Relaxed structures: I4/mmm Sm2O2Te(103) on Pnma CsPbBr3(010)

4 cells of Sm2O2Te(103) on 2 of CsPbBr3(010), with [010] along [001]; the film is strained by −0.5% and −3.3% in the plane and +2.3% along its normal. The learned potential PET-MAD placed the film on the substrate, for up to three pairs of terminations. DFT then relaxed up to 6 Å on each side of the interface, with the rest of the substrate held and the rest of the film rigid, and the same atoms of each slab alone.

The interface (48 Br, 16 Cs, 56 O, 16 Pb, 56 Sm and 28 Te atoms), relaxed in r2SCAN+rVV10:
220
Lattice="7.9385 0 0 0 16.858 0 0 0 56" pbc="T T F"
Br 0.334 0.029 7.081
Br 3.622 4.257 7.085
Br 0.334 8.458 7.081
Br 3.622 12.686 7.085
Cs 7.91 3.66 7.368
Cs 4.011 7.874 7.368
Cs 7.91 12.089 7.368
Cs 4.011 16.303 7.368
Br 5.485 1.664 9.687
Br 6.424 5.88 9.69
Br 5.485 10.093 9.687
Br 6.424 14.309 9.69
Pb 3.96 4.213 10.008
Pb 0.011 8.424 10.004
Pb 3.96 12.642 10.008
Pb 0.011 16.853 10.004
Br 1.503 2.573 10.477
Br 2.468 6.785 10.477
Br 1.503 11.002 10.477
Br 2.468 15.214 10.477
Cs 3.791 0.582 13.039
Br 4.482 4.184 13.039
Cs 0.179 4.796 13.039
Br 7.426 8.398 13.039
Cs 3.791 9.011 13.039
Br 4.482 12.613 13.039
Cs 0.179 13.225 13.039
Br 7.426 16.827 13.039
Br 1.507 2.561 15.57
Br 2.463 6.776 15.57
Br 1.507 10.99 15.57
Br 2.463 15.204 15.57
Pb 0 0 15.978
Pb 3.969 4.215 15.978
Pb 0 8.429 15.978
Pb 3.969 12.643 15.978
Br 5.476 1.653 16.387
Br 6.432 5.868 16.387
Br 5.476 10.083 16.387
Br 6.432 14.297 16.387
Br 0.513 0.031 18.918
Cs 7.76 3.633 18.918
Br 3.457 4.245 18.918
Cs 4.148 7.847 18.918
Br 0.513 8.46 18.918
Cs 7.76 12.062 18.918
Br 3.457 12.674 18.918
Cs 4.148 16.276 18.918
Br 5.476 1.653 21.449
Br 6.432 5.868 21.449
Br 5.476 10.083 21.449
Br 6.432 14.297 21.449
Pb 0 0 21.857
Pb 3.969 4.215 21.857
Pb 0 8.429 21.857
Pb 3.969 12.643 21.857
Br 1.507 2.561 22.265
Br 2.463 6.776 22.265
Br 1.507 10.99 22.265
Br 2.463 15.204 22.265
Br 4.542 4.092 24.706
Cs 0.238 4.832 24.738
Br 4.432 12.578 24.717
Cs 0.054 13.311 24.711
Cs 3.941 0.393 24.814
Cs 3.867 8.894 24.838
Br 7.685 0.093 24.886
Br 7.595 8.474 24.858
Br 6.914 3.187 27.722
Pb 4.21 4.276 27.733
Br 1.007 11.447 27.652
Pb 3.637 12.75 27.702
Br 2.554 1.9 27.882
Br 1.748 6.355 27.935
Br 5.573 6.84 27.926
Br 1.99 15.173 27.915
Pb 7.856 0.388 28.049
Pb 7.788 8.746 27.997
Br 5.23 10.396 27.994
Br 5.966 14.784 27.998
O 4.746 4.131 30.012
O 3.144 12.571 29.98
O 0.927 4.004 30.309
O 6.986 12.428 30.289
Sm 6.822 3.284 30.797
Sm 1.083 11.705 30.767
Sm 0.967 6.172 30.92
Sm 4.859 6.305 30.907
Sm 5.048 11.618 30.935
Sm 6.938 14.591 30.908
Sm 3.037 14.739 30.885
Te 0.842 0.499 31.017
Te 4.929 0.536 30.956
Sm 2.85 3.189 30.97
Te 2.966 8.95 30.982
Te 7.053 8.922 31.012
O 6.834 5.388 31.58
O 1.072 13.809 31.57
O 2.942 5.359 31.672
O 4.955 13.786 31.652
O 0.951 6.658 33.148
O 4.921 6.707 33.132
O 2.979 15.139 33.11
O 6.947 15.084 33.136
Sm 6.922 0.424 33.824
Te 4.95 3.156 33.824
Sm 0.979 8.859 33.824
Sm 4.917 8.874 33.849
Te 2.951 11.593 33.826
Sm 2.981 0.441 33.851
Te 0.988 3.139 33.865
Sm 2.942 5.852 33.923
Sm 6.896 5.862 33.887
Te 6.912 11.567 33.852
Sm 1.006 14.286 33.873
Sm 4.955 14.276 33.907
O 2.949 8.012 34.629
O 6.916 8.017 34.607
O 0.984 16.441 34.605
O 4.949 16.437 34.624
O 2.957 0.927 36.079
O 6.926 0.927 36.079
O 0.972 9.356 36.079
O 4.942 9.356 36.079
Sm 0.973 0.089 36.844
Sm 4.942 0.089 36.844
Sm 2.957 3.086 36.796
Sm 6.926 3.086 36.796
Te 0.973 5.803 36.821
Te 4.942 5.803 36.821
Sm 2.957 8.518 36.844
Sm 6.926 8.518 36.844
Sm 0.973 11.515 36.796
Sm 4.942 11.515 36.796
Te 2.957 14.231 36.821
Te 6.926 14.231 36.821
O 0.973 2.247 37.561
O 4.942 2.247 37.561
O 2.957 10.676 37.561
O 6.926 10.676 37.561
O 2.957 3.577 39.047
O 6.926 3.577 39.047
O 0.972 12.006 39.047
O 4.942 12.006 39.047
Te 2.957 0.023 39.788
Te 6.926 0.023 39.788
Sm 0.973 2.739 39.812
Sm 4.942 2.739 39.812
Sm 2.957 5.736 39.763
Sm 6.926 5.736 39.763
Te 0.973 8.452 39.788
Te 4.942 8.452 39.788
Sm 2.957 11.168 39.812
Sm 6.926 11.168 39.812
Sm 0.973 14.165 39.763
Sm 4.942 14.165 39.763
O 0.973 4.897 40.529
O 4.942 4.897 40.529
O 2.957 13.326 40.529
O 6.926 13.326 40.529
O 2.957 6.227 42.014
O 6.926 6.227 42.014
O 0.972 14.656 42.014
O 4.942 14.656 42.014
Sm 2.957 8.386 42.731
Sm 6.926 8.386 42.731
Sm 0.973 16.815 42.731
Sm 4.942 16.815 42.731
Te 2.957 2.673 42.756
Te 6.926 2.673 42.756
Sm 0.973 5.389 42.78
Sm 4.942 5.389 42.78
Te 0.973 11.102 42.756
Te 4.942 11.102 42.756
Sm 2.957 13.818 42.78
Sm 6.926 13.818 42.78
O 0.973 7.547 43.497
O 4.942 7.547 43.497
O 2.957 15.976 43.497
O 6.926 15.976 43.497
O 0.973 0.457 44.879
O 4.942 0.457 44.879
O 2.958 8.886 44.879
O 6.927 8.886 44.879
Sm 0.972 2.57 45.514
Sm 4.942 2.57 45.514
Sm 2.957 10.999 45.514
Sm 6.926 10.999 45.514
Te 2.962 5.339 45.625
Te 6.931 5.339 45.625
Sm 0.972 8.084 45.649
Sm 4.941 8.084 45.649
Te 0.977 13.768 45.625
Te 4.946 13.768 45.625
Sm 2.956 16.513 45.649
Sm 6.926 16.513 45.649
O 2.958 1.819 46.227
O 6.927 1.819 46.227
O 0.973 10.248 46.227
O 4.942 10.248 46.227
O 0.972 3.066 47.712
O 4.941 3.066 47.712
O 2.956 11.495 47.712
O 6.925 11.495 47.712
Sm 2.956 2.264 48.35
Sm 6.925 2.264 48.35
Sm 0.969 5.131 48.435
Sm 4.938 5.131 48.435
Sm 0.971 10.693 48.35
Sm 4.94 10.693 48.35
Sm 2.954 13.56 48.435
Sm 6.923 13.56 48.435
Te 2.95 8.004 48.477
Te 6.919 8.004 48.477
Te 0.965 16.433 48.477
Te 4.935 16.433 48.477
O 2.958 4.354 49.122
O 6.927 4.354 49.122
O 0.974 12.782 49.122
O 4.943 12.782 49.122

The strained slab of I4/mmm Sm2O2Te(103) alone (56 O, 56 Sm and 28 Te atoms), relaxed in r2SCAN+rVV10:
140
Lattice="7.9385 0 0 0 16.858 0 0 0 32" pbc="T T F"
O 0.968 4.099 6.374
O 4.937 4.099 6.374
O 2.952 12.528 6.374
O 6.922 12.528 6.374
Te 0.968 0.472 7.107
Te 4.938 0.471 7.107
Sm 2.953 3.26 7.096
Sm 6.922 3.26 7.097
Te 2.953 8.9 7.107
Te 6.922 8.9 7.107
Sm 0.968 11.689 7.096
Sm 4.937 11.689 7.097
Sm 0.968 6.242 7.192
Sm 4.937 6.242 7.192
Sm 2.953 14.671 7.192
Sm 6.922 14.671 7.192
O 2.953 5.374 7.891
O 6.922 5.374 7.892
O 0.968 13.803 7.891
O 4.937 13.803 7.892
O 0.968 6.659 9.395
O 4.937 6.659 9.395
O 2.953 15.088 9.395
O 6.922 15.088 9.395
Sm 2.953 0.43 10.028
Sm 6.922 0.43 10.028
Te 0.968 3.137 10.046
Te 4.937 3.137 10.046
Sm 0.968 8.859 10.028
Sm 4.937 8.859 10.028
Te 2.953 11.566 10.046
Te 6.922 11.566 10.046
Sm 2.953 5.842 10.162
Sm 6.922 5.842 10.162
Sm 0.968 14.271 10.162
Sm 4.937 14.271 10.162
O 2.953 8.016 10.829
O 6.922 8.016 10.829
O 0.968 16.445 10.829
O 4.937 16.445 10.829
O 2.952 0.923 12.292
O 6.922 0.923 12.292
O 0.968 9.352 12.292
O 4.937 9.352 12.292
Sm 2.953 3.082 13.009
Sm 6.922 3.082 13.009
Te 0.968 5.798 13.034
Te 4.937 5.798 13.034
Sm 0.968 11.511 13.009
Sm 4.937 11.511 13.009
Te 2.953 14.227 13.034
Te 6.922 14.227 13.034
Sm 0.968 0.084 13.058
Sm 4.937 0.084 13.058
Sm 2.953 8.513 13.058
Sm 6.922 8.513 13.058
O 0.968 2.243 13.775
O 4.937 2.243 13.775
O 2.953 10.672 13.775
O 6.922 10.672 13.775
O 2.952 3.573 15.26
O 6.922 3.573 15.26
O 0.968 12.002 15.26
O 4.937 12.002 15.26
Te 2.953 0.019 16.002
Te 6.922 0.019 16.002
Sm 0.968 2.734 16.026
Sm 4.937 2.734 16.026
Sm 2.953 5.732 15.977
Sm 6.922 5.732 15.977
Te 0.968 8.448 16.002
Te 4.937 8.448 16.002
Sm 2.953 11.163 16.026
Sm 6.922 11.163 16.026
Sm 0.968 14.161 15.977
Sm 4.937 14.161 15.977
O 0.968 4.893 16.742
O 4.937 4.893 16.742
O 2.953 13.322 16.742
O 6.922 13.322 16.742
O 2.952 6.223 18.228
O 6.922 6.223 18.228
O 0.968 14.652 18.228
O 4.937 14.652 18.228
Sm 2.953 8.382 18.945
Sm 6.922 8.382 18.945
Sm 0.968 16.811 18.945
Sm 4.937 16.811 18.945
Te 2.953 2.669 18.97
Te 6.922 2.669 18.97
Sm 0.968 5.384 18.993
Sm 4.937 5.384 18.993
Te 0.968 11.098 18.97
Te 4.937 11.098 18.97
Sm 2.953 13.813 18.993
Sm 6.922 13.813 18.993
O 0.968 7.543 19.71
O 4.937 7.543 19.71
O 2.953 15.972 19.71
O 6.922 15.972 19.71
O 0.968 0.453 21.093
O 4.938 0.453 21.093
O 2.953 8.882 21.093
O 6.922 8.882 21.093
Sm 0.968 2.565 21.727
Sm 4.937 2.565 21.727
Sm 2.952 10.994 21.727
Sm 6.922 10.994 21.727
Te 2.957 5.334 21.839
Te 6.926 5.334 21.839
Te 0.972 13.763 21.839
Te 4.942 13.763 21.839
Sm 0.967 8.079 21.862
Sm 4.936 8.079 21.862
Sm 2.952 16.508 21.862
Sm 6.921 16.508 21.862
O 2.953 1.814 22.441
O 6.922 1.814 22.441
O 0.969 10.243 22.441
O 4.938 10.243 22.441
O 0.967 3.061 23.926
O 4.936 3.061 23.926
O 2.952 11.49 23.926
O 6.921 11.49 23.926
Sm 2.951 2.26 24.564
Sm 6.92 2.26 24.564
Sm 0.964 5.127 24.648
Sm 4.934 5.127 24.648
Sm 0.967 10.689 24.564
Sm 4.936 10.689 24.564
Sm 2.949 13.556 24.648
Sm 6.918 13.556 24.648
Te 2.945 7.999 24.691
Te 6.915 7.999 24.691
Te 0.961 16.428 24.691
Te 4.93 16.428 24.691
O 2.954 4.349 25.336
O 6.923 4.349 25.336
O 0.969 12.778 25.336
O 4.938 12.778 25.336

The interface (48 Br, 16 Cs, 56 O, 16 Pb, 56 Sm and 28 Te atoms), relaxed in r2SCAN+rVV10:
220
Lattice="7.9385 0 0 0 16.858 0 0 0 56" pbc="T T F"
Br 1.505 2.503 7.051
Br 2.477 6.724 7.052
Br 1.505 10.932 7.051
Br 2.477 15.153 7.052
Pb 3.928 4.142 7.274
Pb 0.044 8.354 7.274
Pb 3.928 12.571 7.274
Pb 0.044 16.783 7.274
Br 5.606 1.722 7.833
Br 6.309 5.936 7.839
Br 5.606 10.151 7.833
Br 6.309 14.365 7.839
Br 0.515 0.004 10.1
Br 3.457 4.221 10.104
Cs 4.153 7.87 10.149
Br 0.515 8.433 10.1
Br 3.457 12.65 10.104
Cs 4.153 16.299 10.149
Cs 7.768 3.653 10.151
Cs 7.768 12.082 10.151
Br 5.476 1.653 12.696
Br 6.432 5.868 12.696
Br 5.476 10.083 12.696
Br 6.432 14.297 12.696
Pb 0 0 13.105
Pb 3.969 4.215 13.105
Pb 0 8.429 13.105
Pb 3.969 12.643 13.105
Br 1.507 2.561 13.513
Br 2.463 6.776 13.513
Br 1.507 10.99 13.513
Br 2.463 15.204 13.513
Cs 3.791 0.582 16.044
Br 4.482 4.184 16.044
Cs 0.179 4.796 16.044
Br 7.426 8.398 16.044
Cs 3.791 9.011 16.044
Br 4.482 12.613 16.044
Cs 0.179 13.225 16.044
Br 7.426 16.827 16.044
Br 1.507 2.561 18.575
Br 2.463 6.776 18.575
Br 1.507 10.99 18.575
Br 2.463 15.204 18.575
Pb 0 0 18.983
Pb 3.969 4.215 18.983
Pb 0 8.429 18.983
Pb 3.969 12.643 18.983
Br 5.476 1.653 19.391
Br 6.432 5.868 19.391
Br 5.476 10.083 19.391
Br 6.432 14.297 19.391
Br 0.513 0.031 21.922
Cs 7.76 3.633 21.922
Br 3.457 4.245 21.922
Cs 4.148 7.847 21.922
Br 0.513 8.46 21.922
Cs 7.76 12.062 21.922
Br 3.457 12.674 21.922
Cs 4.148 16.276 21.922
Br 5.481 1.663 24.321
Br 6.302 14.397 24.321
Br 6.369 5.941 24.466
Br 5.534 10.097 24.463
Pb 0.071 8.469 24.842
Pb 7.87 0.029 24.878
Pb 4.002 4.174 24.886
Pb 3.969 12.595 24.944
Br 2.457 6.706 25.013
Br 1.518 11.012 24.976
Br 1.476 2.58 25.236
Br 2.304 15.051 25.169
Cs 7.862 13.197 27.321
Cs 3.702 0.529 27.444
Cs 0.218 5.069 27.495
Cs 4.072 8.587 27.557
Br 7.129 16.733 27.736
Br 4.551 4.083 27.839
Br 0.342 8.611 27.792
Br 4.249 12.208 27.974
O 4.684 1.331 30.204
O 0.89 1.397 30.232
O 2.818 9.752 30.234
O 6.607 9.808 30.292
Sm 6.773 0.529 30.759
Sm 0.733 8.968 30.813
Te 2.696 6.174 30.889
Te 0.811 14.568 30.87
Sm 4.732 3.498 30.961
Te 6.709 6.188 30.991
Sm 2.787 11.927 30.966
Sm 6.671 11.941 31.047
Sm 2.77 0.523 31.131
Sm 0.806 3.497 31.093
Te 4.785 14.685 31.054
Sm 4.73 8.958 31.166
O 6.721 2.617 31.667
O 0.769 11.075 31.653
O 2.788 2.663 31.797
O 4.714 11.101 31.806
O 4.749 3.959 33.204
O 2.749 12.383 33.202
O 6.72 12.372 33.234
O 0.768 3.927 33.261
Te 0.747 0.398 33.856
Sm 0.763 6.141 33.883
Sm 4.75 6.128 33.892
Te 2.754 8.842 33.922
Te 6.727 8.843 33.91
Sm 0.778 11.555 33.949
Sm 2.751 14.56 33.887
Sm 6.718 14.578 33.88
Te 4.71 0.439 33.976
Sm 2.783 3.131 34.034
Sm 6.702 3.11 33.969
Sm 4.721 11.567 34.036
O 2.756 5.303 34.674
O 6.725 5.28 34.682
O 0.765 13.717 34.671
O 4.737 13.73 34.684
O 0.768 6.628 36.14
O 4.738 6.628 36.14
O 2.753 15.057 36.14
O 6.722 15.057 36.14
Sm 2.753 0.358 36.857
Sm 6.722 0.358 36.857
Te 0.769 3.074 36.882
Te 4.738 3.074 36.882
Sm 2.753 5.79 36.906
Sm 6.723 5.79 36.906
Sm 0.769 8.787 36.857
Sm 4.738 8.787 36.857
Te 2.753 11.503 36.882
Te 6.723 11.503 36.882
Sm 0.769 14.219 36.906
Sm 4.738 14.219 36.906
O 2.753 7.948 37.622
O 6.723 7.948 37.622
O 0.769 16.377 37.622
O 4.738 16.377 37.622
O 2.753 0.849 39.108
O 6.722 0.849 39.108
O 0.768 9.278 39.108
O 4.738 9.278 39.108
Sm 2.753 3.008 39.825
Sm 6.722 3.008 39.825
Te 0.769 5.724 39.85
Te 4.738 5.724 39.85
Sm 0.769 11.437 39.825
Sm 4.738 11.437 39.825
Te 2.753 14.153 39.85
Te 6.723 14.153 39.85
Sm 0.769 0.01 39.873
Sm 4.738 0.01 39.873
Sm 2.753 8.439 39.873
Sm 6.723 8.439 39.873
O 0.769 2.169 40.59
O 4.738 2.169 40.59
O 2.753 10.598 40.59
O 6.723 10.598 40.59
O 2.753 3.499 42.076
O 6.722 3.499 42.076
O 0.768 11.928 42.076
O 4.738 11.928 42.076
Sm 0.769 2.66 42.841
Sm 4.738 2.66 42.841
Sm 2.753 5.658 42.792
Sm 6.722 5.658 42.792
Te 0.769 8.374 42.818
Te 4.738 8.374 42.818
Sm 2.753 11.089 42.841
Sm 6.723 11.089 42.841
Sm 0.769 14.087 42.792
Sm 4.738 14.087 42.792
Te 2.753 16.803 42.818
Te 6.723 16.803 42.818
O 0.769 4.819 43.558
O 4.738 4.819 43.558
O 2.753 13.248 43.558
O 6.723 13.248 43.558
O 2.754 6.157 44.94
O 6.723 6.157 44.94
O 0.769 14.586 44.94
O 4.738 14.586 44.94
Sm 2.753 8.27 45.575
Sm 6.722 8.27 45.575
Sm 0.768 16.699 45.575
Sm 4.738 16.699 45.575
Te 2.758 2.61 45.687
Te 6.727 2.61 45.687
Sm 0.768 5.356 45.71
Sm 4.737 5.356 45.71
Te 0.773 11.039 45.687
Te 4.742 11.039 45.687
Sm 2.752 13.784 45.71
Sm 6.722 13.784 45.71
O 0.769 7.519 46.289
O 4.738 7.519 46.289
O 2.754 15.948 46.289
O 6.723 15.948 46.289
O 0.768 0.337 47.774
O 4.737 0.337 47.774
O 2.752 8.766 47.774
O 6.721 8.766 47.774
Sm 0.767 7.965 48.411
Sm 4.737 7.965 48.411
Sm 2.752 16.394 48.411
Sm 6.721 16.394 48.411
Sm 0.765 2.403 48.496
Sm 4.734 2.403 48.496
Te 2.746 5.275 48.538
Te 6.715 5.275 48.538
Sm 2.75 10.832 48.496
Sm 6.719 10.832 48.496
Te 0.761 13.704 48.538
Te 4.731 13.704 48.538
O 2.754 1.625 49.184
O 6.723 1.625 49.184
O 0.77 10.054 49.184
O 4.739 10.054 49.184
